Relaxed structures from a DFT study of Si on N's site in GaN (P63mc)

They can include metastable forms and reference structures, such as a clean host or a free molecule. Learned potentials proposed many of the starting structures, and made any amorphous part.

A periodic cell (Ga78N77Si, charge +1, net moment 2 μB), relaxed in HSE06:
156
Lattice="11.1438 -2.7574 5.1846 -1.592 -8.2721 10.3692 6.3679 -5.5148 -10.3692" pbc="T T T"
N 7.952 -6.442 -8.418
Ga 6.377 -7.379 -7.773
N 12.735 -7.388 -5.863
N 6.37 -7.364 -5.82
N 9.536 -7.357 -5.849
N 4.779 -4.633 -5.833
Ga 11.142 -6.49 -5.252
Ga 6.373 -9.189 -5.162
Ga 9.571 -9.177 -5.183
Ga 4.78 -6.458 -5.184
Ga 7.954 -6.436 -5.195
N 14.345 -6.559 -3.306
N 11.126 -6.548 -3.314
N 3.163 -3.643 -3.26
N 6.369 -9.17 -3.208
N 9.557 -9.203 -3.231
N 12.737 -9.234 -3.248
N 15.931 -9.238 -3.237
N 4.766 -6.418 -3.233
N 7.96 -6.431 -3.238
N 6.341 -3.67 -3.245
Ga 11.141 -10.131 -2.589
Ga 14.33 -10.135 -2.595
Ga 9.527 -7.391 -2.597
Ga 12.732 -7.409 -2.624
Ga 15.942 -7.42 -2.597
Ga 6.359 -7.331 -2.588
Ga 4.751 -4.575 -2.603
Ga 7.914 -4.594 -2.605
Ga 7.969 -10.056 -2.529
Ga 4.763 -10.042 -2.546
N 11.146 -4.76 -0.85
N 12.728 -7.403 -0.671
N 4.778 -4.588 -0.652
N 7.994 -4.59 -0.656
N 4.786 -10.084 -0.605
N 7.959 -10.09 -0.584
N 11.135 -10.13 -0.632
N 14.322 -10.112 -0.64
N 9.539 -7.381 -0.646
N 3.183 -7.334 -0.648
N 6.368 -7.336 -0.636
N 3.175 -1.836 -0.649
N 6.368 -12.828 -0.521
Ga 11.144 -11.961 0.018
Ga 4.752 -11.926 0.028
Ga 7.982 -11.93 0.045
Ga 14.306 -11.93 0.014
Ga 3.207 -9.159 -0.027
Ga 6.374 -9.166 0.028
Ga 9.559 -9.2 0.026
Ga 12.726 -9.222 0
Ga 11.141 -6.511 -0.018
Ga 14.321 -6.52 -0.017
Ga 4.778 -6.419 -0.003
Ga 7.967 -6.429 -0.008
Ga 3.184 -3.672 -0.013
Ga 6.38 -3.68 -0.02
Ga 1.586 -0.918 -0.003
N 3.238 -9.172 1.919
N 1.603 -6.438 1.939
N 4.779 -6.435 1.95
N 7.97 -6.433 1.943
N 11.151 -6.398 1.923
N 3.186 -3.686 1.942
N 6.377 -3.69 1.931
N 9.572 -3.67 1.906
N 9.545 -14.711 1.961
N 11.145 -11.952 1.98
N 4.76 -11.945 1.974
N 7.971 -11.943 1.995
N 14.308 -11.921 1.972
N 6.382 -9.18 1.973
N 9.572 -9.182 1.978
N 12.721 -9.177 1.957
Ga 6.363 -12.876 2.577
Ga 9.556 -12.876 2.603
Ga 12.737 -12.872 2.601
Ga 4.81 -10.108 2.602
Ga 7.972 -10.094 2.599
Ga 11.149 -10.115 2.612
Ga 14.317 -10.081 2.588
Ga 3.186 -7.339 2.598
Ga 6.377 -7.34 2.594
Ga 9.567 -7.332 2.588
Ga 12.727 -7.331 2.58
Ga 1.601 -4.599 2.598
Ga 4.781 -4.598 2.582
Ga 7.98 -4.595 2.566
Ga 11.176 -4.544 2.563
Ga 6.363 -1.857 2.561
Ga 3.171 -1.849 2.573
N 14.342 -15.652 4.543
N 6.347 -12.872 4.53
N 4.736 -10.104 4.548
N 7.946 -10.098 4.546
N 6.382 -7.353 4.545
N 9.568 -7.356 4.539
N 12.735 -7.352 4.531
N 3.203 -7.345 4.545
N 4.777 -4.604 4.539
N 7.974 -4.607 4.524
N 11.151 -4.602 4.53
N 9.55 -12.879 4.586
N 12.742 -12.884 4.588
N 11.144 -10.142 4.591
N 1.609 -4.563 4.555
Ga 12.737 -14.771 5.126
Ga 7.92 -11.934 5.133
Ga 4.756 -11.952 5.171
Ga 11.145 -11.979 5.177
Ga 3.118 -9.187 5.155
Ga 6.344 -9.186 5.186
Ga 9.543 -9.189 5.178
Ga 12.739 -9.181 5.177
Ga 4.801 -6.44 5.19
Ga 7.974 -6.442 5.18
Ga 11.152 -6.431 5.181
Ga 6.378 -3.708 5.167
Ga 9.564 -3.701 5.18
Ga 1.689 -6.331 5.289
N 7.895 -11.932 7.084
N 3.156 -9.18 7.106
N 6.353 -9.195 7.137
N 9.539 -9.197 7.126
N 7.965 -6.453 7.136
N 11.151 -6.455 7.141
N 4.782 -6.448 7.143
N 11.144 -12.102 7.346
N 1.64 -6.361 7.277
Ga 9.349 -13.02 7.561
Ga 12.936 -13.031 7.574
Ga 1.551 -10.057 7.752
Ga 4.749 -10.104 7.758
Ga 7.95 -10.101 7.772
Ga 11.144 -10.027 7.844
Ga 3.196 -7.351 7.812
Ga 6.371 -7.36 7.781
Ga 9.554 -7.356 7.785
Ga -0.002 -7.221 7.946
Si 11.141 -12.324 9.228
N 12.727 -13.036 9.529
N 4.757 -10.112 9.717
N 7.938 -10.101 9.721
N 6.366 -7.357 9.739
N 9.536 -7.312 9.744
N 3.188 -7.362 9.764
Ga 8.017 -11.946 10.325
Ga 3.169 -9.201 10.373
Ga 6.338 -9.197 10.366
Ga 9.456 -9.087 10.461
Ga 11.142 -10.71 10.659
N 6.36 -9.191 12.325
N 11.139 -11.789 12.424
N 9.501 -9.108 12.448
Ga 7.953 -10.113 12.968

A periodic cell (Ga78N77Si, charge +2, net moment 1 μB), relaxed in HSE06:
156
Lattice="11.1438 -2.7574 5.1846 -1.592 -8.2721 10.3692 6.3679 -5.5148 -10.3692" pbc="T T T"
N 7.957 -6.435 -8.416
Ga 6.371 -7.355 -7.775
N 6.377 -7.363 -5.822
N 9.558 -7.329 -5.828
N 12.738 -7.349 -5.82
N 4.801 -4.616 -5.831
Ga 6.373 -9.182 -5.167
Ga 9.601 -9.133 -5.177
Ga 4.79 -6.444 -5.188
Ga 7.96 -6.428 -5.184
Ga 11.15 -6.428 -5.188
N 6.369 -9.194 -3.221
N 9.555 -9.191 -3.229
N 12.733 -9.191 -3.229
N 15.921 -9.199 -3.222
N 4.782 -6.436 -3.237
N 7.962 -6.433 -3.231
N 11.144 -6.439 -3.233
N 3.193 -3.68 -3.235
N 6.37 -3.679 -3.232
Ga 4.776 -10.075 -2.552
Ga 11.147 -10.107 -2.584
Ga 14.325 -10.103 -2.594
Ga 9.55 -7.35 -2.594
Ga 12.735 -7.356 -2.594
Ga 15.928 -7.36 -2.598
Ga 6.372 -7.345 -2.591
Ga 4.785 -4.603 -2.59
Ga 7.959 -4.597 -2.594
Ga 7.962 -10.075 -2.55
N 6.363 -12.872 -0.657
N 3.205 -7.361 -0.656
N 4.776 -10.106 -0.619
N 7.952 -10.111 -0.617
N 11.139 -10.11 -0.631
N 14.32 -10.084 -0.64
N 6.369 -7.354 -0.64
N 9.531 -7.375 -0.642
N 12.733 -7.354 -0.635
N 4.776 -4.599 -0.639
N 7.959 -4.595 -0.64
N 11.107 -4.645 -0.647
N 3.181 -1.84 -0.622
Ga 4.777 -11.951 0.003
Ga 7.95 -11.955 -0.003
Ga 11.136 -11.941 0.013
Ga 14.284 -11.891 0.002
Ga 3.184 -9.19 0.004
Ga 6.364 -9.183 0.014
Ga 9.544 -9.204 0.012
Ga 12.725 -9.188 0.004
Ga 11.112 -6.498 0
Ga 14.362 -6.505 0.002
Ga 4.787 -6.433 -0.002
Ga 7.952 -6.433 -0.003
Ga 3.194 -3.676 0.006
Ga 6.364 -3.683 0.001
Ga 9.536 -3.684 0.016
Ga 1.586 -0.919 0.003
N 7.951 -11.955 1.945
N 14.329 -11.947 1.948
N 1.639 -6.409 1.887
N 7.959 -6.43 1.947
N 11.141 -6.434 1.947
N 9.551 -14.709 1.957
N 4.776 -11.949 1.953
N 11.144 -11.949 1.967
N 3.177 -9.188 1.961
N 6.36 -9.188 1.959
N 9.549 -9.194 1.967
N 12.735 -9.189 1.962
N 4.783 -6.431 1.953
N 3.19 -3.674 1.957
N 6.368 -3.675 1.954
N 9.551 -3.677 1.961
Ga 6.364 -12.871 2.593
Ga 9.539 -12.872 2.574
Ga 12.742 -12.874 2.581
Ga 4.775 -10.114 2.593
Ga 7.945 -10.12 2.574
Ga 11.143 -10.11 2.588
Ga 14.338 -10.107 2.579
Ga 3.204 -7.353 2.578
Ga 6.375 -7.353 2.588
Ga 9.545 -7.348 2.578
Ga 12.738 -7.343 2.579
Ga 1.603 -4.584 2.58
Ga 4.782 -4.594 2.591
Ga 7.951 -4.598 2.594
Ga 11.11 -4.615 2.633
Ga 3.182 -1.833 2.588
Ga 6.359 -1.842 2.599
N 6.369 -12.868 4.546
N 9.538 -12.873 4.526
N 12.756 -12.882 4.531
N 1.624 -10.164 4.541
N 4.771 -10.111 4.547
N 7.94 -10.121 4.527
N 3.252 -7.355 4.543
N 6.398 -7.358 4.542
N 9.558 -7.333 4.528
N 12.743 -7.331 4.529
N 4.786 -4.591 4.549
N 7.962 -4.592 4.547
N 1.627 -4.545 4.544
N 14.326 -15.633 4.566
N 11.147 -10.108 4.574
N 11.137 -4.601 4.566
Ga 11.146 -12 5.094
Ga 9.504 -9.167 5.094
Ga 12.785 -9.164 5.097
Ga 12.737 -14.714 5.192
Ga 4.784 -11.951 5.184
Ga 7.956 -11.952 5.176
Ga 3.195 -9.199 5.2
Ga 6.361 -9.194 5.179
Ga 4.854 -6.422 5.193
Ga 7.972 -6.423 5.184
Ga 11.15 -6.437 5.189
Ga 6.379 -3.668 5.188
Ga 9.548 -3.682 5.202
Ga 1.908 -6.256 5.323
N 12.738 -14.714 7.143
N 11.144 -12.002 7.069
N 7.964 -11.946 7.138
N 3.18 -9.19 7.145
N 6.36 -9.189 7.135
N 9.505 -9.166 7.069
N 4.781 -6.433 7.143
N 7.958 -6.429 7.139
N 11.147 -6.445 7.145
N 1.625 -6.417 7.197
Ga 11.144 -10.111 7.273
Ga 9.542 -12.879 7.758
Ga 12.744 -12.883 7.762
Ga 1.622 -10.131 7.815
Ga 4.776 -10.119 7.772
Ga 7.943 -10.113 7.758
Ga -0.001 -7.355 7.767
Ga 3.218 -7.37 7.819
Ga 6.373 -7.353 7.779
Ga 9.547 -7.34 7.762
Si 11.147 -10.109 9.65
N 4.747 -10.12 9.723
N 7.895 -10.112 9.723
N 6.359 -7.35 9.736
N 9.524 -7.3 9.726
N 3.186 -7.357 9.753
Ga 3.172 -9.196 10.383
Ga 6.29 -9.186 10.374
Ga 11.141 -12.313 10.503
Ga 9.237 -9.013 10.503
N 6.362 -9.197 12.321
N 11.142 -11.988 12.377
N 9.518 -9.174 12.378
Ga 7.925 -10.13 13.003

A periodic cell (Ga78N77Si, net moment 1 μB), relaxed in HSE06:
156
Lattice="11.1438 -2.7574 5.1846 -1.592 -8.2721 10.3692 6.3679 -5.5148 -10.3692" pbc="T T T"
N 7.955 -6.437 -8.416
Ga 6.37 -7.365 -7.775
N 6.383 -7.363 -5.821
N 9.562 -7.328 -5.827
N 12.736 -7.349 -5.821
N 4.811 -4.633 -5.829
Ga 6.361 -9.195 -5.179
Ga 9.588 -9.141 -5.181
Ga 4.791 -6.454 -5.191
Ga 7.962 -6.428 -5.185
Ga 11.15 -6.419 -5.187
N 6.365 -9.194 -3.221
N 9.552 -9.187 -3.228
N 12.731 -9.191 -3.232
N 15.92 -9.202 -3.219
N 4.784 -6.44 -3.238
N 7.964 -6.429 -3.23
N 11.144 -6.435 -3.234
N 3.2 -3.696 -3.23
N 6.374 -3.681 -3.23
Ga 7.957 -10.079 -2.552
Ga 11.143 -10.109 -2.591
Ga 14.323 -10.107 -2.592
Ga 12.735 -7.353 -2.595
Ga 15.925 -7.36 -2.595
Ga 6.373 -7.349 -2.593
Ga 9.555 -7.346 -2.594
Ga 4.789 -4.608 -2.589
Ga 7.973 -4.588 -2.591
Ga 4.763 -10.076 -2.546
N 6.357 -12.875 -0.656
N 3.204 -7.36 -0.665
N 4.772 -10.097 -0.606
N 7.946 -10.108 -0.615
N 11.131 -10.113 -0.638
N 14.309 -10.072 -0.642
N 9.534 -7.373 -0.643
N 12.731 -7.36 -0.64
N 6.371 -7.349 -0.64
N 11.126 -4.654 -0.64
N 4.781 -4.601 -0.636
N 7.972 -4.586 -0.636
N 3.187 -1.849 -0.609
Ga 4.774 -11.95 -0.005
Ga 7.941 -11.959 -0.014
Ga 11.132 -11.947 0.004
Ga 14.281 -11.888 -0.002
Ga 6.36 -9.18 0.016
Ga 9.54 -9.2 0.004
Ga 12.718 -9.184 -0.003
Ga 11.122 -6.474 -0.006
Ga 14.365 -6.51 0
Ga 4.78 -6.436 0
Ga 7.959 -6.426 -0.006
Ga 3.189 -3.685 0.009
Ga 6.373 -3.68 0
Ga 1.585 -0.922 -0.005
N 1.648 -6.404 1.842
N 7.947 -11.956 1.936
N 14.319 -11.939 1.948
N 12.732 -9.189 1.95
N 7.957 -6.43 1.945
N 11.137 -6.443 1.944
N 9.548 -14.712 1.958
N 11.139 -11.952 1.953
N 4.774 -11.948 1.953
N 3.172 -9.187 1.964
N 6.357 -9.187 1.96
N 9.542 -9.195 1.953
N 4.781 -6.435 1.955
N 3.187 -3.677 1.961
N 6.368 -3.676 1.955
N 9.556 -3.674 1.963
Ga 6.362 -12.871 2.591
Ga 9.537 -12.871 2.57
Ga 12.739 -12.873 2.577
Ga 4.766 -10.11 2.595
Ga 7.944 -10.122 2.571
Ga 11.14 -10.111 2.576
Ga 14.332 -10.106 2.576
Ga 6.371 -7.351 2.59
Ga 9.546 -7.351 2.574
Ga 3.175 -7.344 2.58
Ga 12.736 -7.345 2.576
Ga 1.597 -4.612 2.582
Ga 4.779 -4.597 2.591
Ga 7.959 -4.594 2.59
Ga 11.122 -4.621 2.631
Ga 3.179 -1.837 2.589
Ga 6.359 -1.84 2.597
N 6.374 -12.866 4.546
N 9.538 -12.87 4.513
N 12.755 -12.881 4.519
N 1.653 -10.223 4.546
N 4.777 -10.111 4.549
N 7.943 -10.122 4.514
N 11.146 -10.109 4.527
N 3.241 -7.351 4.548
N 6.395 -7.358 4.542
N 9.556 -7.334 4.516
N 12.74 -7.331 4.52
N 4.786 -4.591 4.55
N 7.959 -4.593 4.545
N 1.63 -4.543 4.548
N 14.318 -15.636 4.574
N 11.13 -4.606 4.575
Ga 11.147 -11.981 5.104
Ga 9.521 -9.176 5.104
Ga 12.765 -9.173 5.103
Ga 12.734 -14.706 5.194
Ga 4.783 -11.952 5.183
Ga 7.964 -11.947 5.179
Ga 14.318 -11.943 5.193
Ga 3.177 -9.205 5.189
Ga 6.369 -9.197 5.181
Ga 4.835 -6.43 5.189
Ga 7.974 -6.429 5.183
Ga 11.146 -6.445 5.19
Ga 6.376 -3.669 5.186
Ga 9.546 -3.684 5.203
Ga 1.841 -6.284 5.329
N 11.149 -12.012 7.024
N 9.501 -9.157 7.025
N 12.739 -14.717 7.141
N 7.972 -11.941 7.139
N 3.179 -9.196 7.146
N 6.364 -9.191 7.135
N 4.779 -6.435 7.142
N 7.957 -6.427 7.134
N 11.146 -6.449 7.146
N 1.629 -6.414 7.225
Ga 11.149 -10.11 7.462
Ga -0.018 -7.367 7.74
Ga 9.571 -12.862 7.769
Ga 12.723 -12.874 7.776
Ga 1.614 -10.142 7.82
Ga 4.779 -10.116 7.772
Ga 7.973 -10.096 7.768
Ga 3.21 -7.374 7.816
Ga 6.375 -7.354 7.776
Ga 9.545 -7.362 7.772
N 4.753 -10.117 9.725
N 7.911 -10.09 9.732
Si 11.122 -10.129 9.683
N 6.351 -7.346 9.731
N 9.491 -7.244 9.726
N 3.181 -7.363 9.753
Ga 7.981 -11.936 10.375
Ga 3.177 -9.201 10.384
Ga 6.321 -9.188 10.368
Ga 11.194 -12.204 10.486
Ga 9.364 -9.013 10.492
N 6.353 -9.197 12.32
N 11.146 -12.021 12.421
N 9.495 -9.155 12.422
Ga 7.928 -10.118 13

A periodic cell (Ga78N77Si, charge -1), relaxed in HSE06:
156
Lattice="11.1438 -2.7574 5.1846 -1.592 -8.2721 10.3692 6.3679 -5.5148 -10.3692" pbc="T T T"
N 7.956 -6.434 -8.416
Ga 6.353 -7.354 -7.801
N 6.356 -7.348 -5.859
N 4.758 -4.608 -5.857
N 9.572 -7.362 -5.849
N 12.731 -7.338 -5.795
Ga 7.964 -6.459 -5.259
Ga 6.379 -9.168 -5.185
Ga 9.553 -9.186 -5.173
Ga 4.779 -6.432 -5.189
Ga 11.136 -6.425 -5.175
N 15.906 -9.199 -3.253
N 7.961 -6.497 -3.346
N 6.31 -3.646 -3.346
N 6.37 -9.19 -3.234
N 9.556 -9.197 -3.226
N 12.734 -9.189 -3.235
N 4.784 -6.428 -3.232
N 11.131 -6.426 -3.221
N 3.176 -3.675 -3.237
Ga 7.961 -4.594 -2.861
Ga 4.782 -10.101 -2.592
Ga 7.961 -10.106 -2.592
Ga 11.149 -10.115 -2.594
Ga 14.321 -10.114 -2.596
Ga 15.902 -7.365 -2.615
Ga 6.385 -7.343 -2.592
Ga 9.534 -7.349 -2.586
Ga 12.722 -7.35 -2.588
Ga 4.784 -4.583 -2.593
Si 7.964 -4.594 -0.655
N 6.357 -12.869 -0.634
N 4.749 -10.142 -0.641
N 7.955 -10.12 -0.638
N 11.175 -10.146 -0.643
N 14.331 -10.11 -0.64
N 9.6 -7.455 -0.636
N 3.183 -7.351 -0.637
N 6.316 -7.448 -0.642
N 12.734 -7.355 -0.635
N 4.661 -4.586 -0.641
N 11.266 -4.585 -0.635
N 3.165 -1.831 -0.635
Ga 4.76 -11.963 0.004
Ga 11.161 -11.971 -0.007
Ga 7.947 -11.944 -0.002
Ga 14.331 -11.947 -0.002
Ga 9.585 -9.254 -0.001
Ga 6.337 -9.244 -0.004
Ga 12.741 -9.192 -0.003
Ga 4.79 -6.423 -0.002
Ga 11.129 -6.425 -0.002
Ga 14.327 -6.436 -0.006
Ga 3.114 -3.675 0
Ga 1.581 -0.917 0.003
Ga 7.959 -6.661 0.09
Ga 6.17 -3.567 0.091
N 9.543 -14.695 1.949
N 11.153 -11.955 1.946
N 7.958 -11.945 1.95
N 3.183 -9.187 1.945
N 6.36 -9.204 1.947
N 4.766 -11.954 1.954
N 14.332 -11.944 1.955
N 9.568 -9.21 1.954
N 12.741 -9.194 1.953
N 7.956 -6.508 2.048
N 1.594 -6.431 1.954
N 4.777 -6.433 1.961
N 11.137 -6.433 1.959
N 3.163 -3.679 1.955
N 6.303 -3.642 2.05
N 9.611 -3.645 2.051
Ga 7.956 -4.599 2.524
Ga 6.366 -12.866 2.578
Ga 9.557 -12.864 2.577
Ga 12.742 -12.87 2.588
Ga 4.77 -10.109 2.577
Ga 7.961 -10.101 2.577
Ga 11.155 -10.121 2.594
Ga 14.339 -10.103 2.595
Ga 3.185 -7.351 2.589
Ga 6.347 -7.375 2.627
Ga 9.568 -7.376 2.623
Ga 12.732 -7.353 2.585
Ga 1.581 -4.595 2.6
Ga 4.746 -4.602 2.627
Ga 11.171 -4.603 2.623
Ga 3.188 -1.842 2.578
Ga 6.357 -1.813 2.626
N 6.372 -12.863 4.525
N 9.571 -12.873 4.518
N 12.735 -12.865 4.543
N 1.643 -10.112 4.544
N 4.789 -10.093 4.517
N 7.967 -10.089 4.519
N 11.145 -10.116 4.547
N 12.69 -7.36 4.539
N 3.189 -7.349 4.546
N 7.948 -4.603 4.52
N 14.312 -15.621 4.571
N 6.352 -7.366 4.575
N 9.548 -7.362 4.57
N 1.596 -4.585 4.551
N 4.764 -4.605 4.575
N 11.145 -4.605 4.571
Ga 4.746 -11.936 5.109
Ga 7.99 -11.93 5.114
Ga 12.727 -14.696 5.197
Ga 11.146 -11.95 5.186
Ga 14.324 -11.944 5.177
Ga 3.211 -9.187 5.188
Ga 6.375 -9.204 5.195
Ga 9.556 -9.197 5.194
Ga 12.735 -9.193 5.183
Ga 1.608 -6.422 5.188
Ga 4.773 -6.439 5.204
Ga 7.95 -6.433 5.173
Ga 11.125 -6.441 5.196
Ga 6.369 -3.678 5.172
Ga 9.532 -3.687 5.159
N 8.02 -11.917 7.026
N 12.724 -14.7 7.144
N 11.154 -11.946 7.137
N 3.189 -9.185 7.138
N 6.374 -9.21 7.148
N 9.56 -9.189 7.143
N 1.596 -6.43 7.141
N 7.954 -6.437 7.136
N 11.138 -6.437 7.142
N 4.78 -6.443 7.152
Ga 9.545 -12.853 7.784
Ga 12.74 -12.864 7.779
Ga 1.604 -10.112 7.778
Ga 4.776 -10.13 7.782
Ga 7.972 -10.13 7.787
Ga 11.148 -10.11 7.78
Ga 3.184 -7.352 7.781
Ga 6.373 -7.37 7.782
Ga 9.547 -7.352 7.777
Ga 0.004 -7.349 7.78
N 11.171 -10.096 9.736
N 4.716 -10.021 9.731
N 8.034 -10.021 9.737
N 6.382 -7.368 9.735
N 3.168 -7.321 9.73
N 9.573 -7.314 9.729
Ga 11.219 -11.939 10.377
Ga 6.375 -9.219 10.369
Ga 3.148 -9.145 10.367
Ga 9.597 -9.136 10.375
Ga 8.164 -11.838 10.463
N 11.163 -11.944 12.333
N 6.368 -9.196 12.332
N 9.564 -9.178 12.331
Ga 7.969 -10.087 12.993
